Computed properties of Cs6OSe2 (P-3m1)

Cs6OSe2 was derived from K6OPo2 (P-3m1; itself a constructed crystal) by replacing K by Cs, then replacing Po by Se.

Method
Our DFT code relaxed the cell in r2SCAN, with our DFT code's soft PAW datasets, plane waves to 600 eV, Gaussian smearing of 0.02 eV. That geometry also served for the hybrid HSE06 (VASP). A copy was also relaxed with PBEsol (our DFT code).

Computing times, on virtual CPUs of a shared AMD EPYC server
Method | k-points | One run
r2SCAN (our DFT code) | 4×4×4 | 48 s on 1 CPU
PBEsol (our DFT code) | 4×4×4 | 27 s on 1 CPU
r2SCAN+D3(BJ) (our DFT code) | 4×4×4 | 24 s on 1 CPU
HSE06 (VASP) | 2×2×2 | not given
DD-PBE0 (VASP) | 2×2×2 | not given
One run is the wall time to compute the 9-atom cell from scratch, at fixed geometry with those k-points, plus any analysis of its bands, orbitals and charges, which differs between methods. One run of DD-PBE0 (VASP) leaves out the run for its permittivity.

Properties
Band gap (eV): r2SCAN gives 2.30, HSE06 gives 2.79, PBEsol gives 1.93
Formation energy (eV/atom): r2SCAN gives −1.233, PBEsol gives −1.079
Volume per atom (Å³): r2SCAN gives 38.70, PBEsol gives 36.68
Mean static permittivity: r2SCAN gives 14.4, PBEsol gives 16.6
Bulk modulus (GPa): PBEsol gives 17
Harmonic-mean electron mass (m_e): r2SCAN gives 0.391, PBEsol gives 0.305

In r2SCAN the gap is indirect; the valence edge is mainly O p and Se p; the conduction edge is mainly Cs s. r2SCAN-L in the program VASP has no result, as it failed a test of convergence. The machine-learned potential PET-MAD-S 1.6 has no result, as it shrinks the cell's volume by over 3%, and such a cell with this element isn't given.

Stability
At 0 K, r2SCAN finds a vibration that is very soft or unstable.

Structure
The crystal is trigonal (P-3m1). Its primitive cell in POSCAR format:
Cs6OSe2
1.0
8.038 0 0
-4.019 6.9611 0
0 0 6.2242
O Cs Se
1 6 2
Direct
0 0 0
0.3489 0.1744 0.2357
0.6511 0.8256 0.7643
0.8256 0.1744 0.2357
0.1744 0.8256 0.7643
0.8256 0.6511 0.2357
0.1744 0.3489 0.7643
0.6667 0.3333 0.7612
0.3333 0.6667 0.2388

Cs has 1 O at 2.84 and 4 Se at 3.69 to 4.02 Å.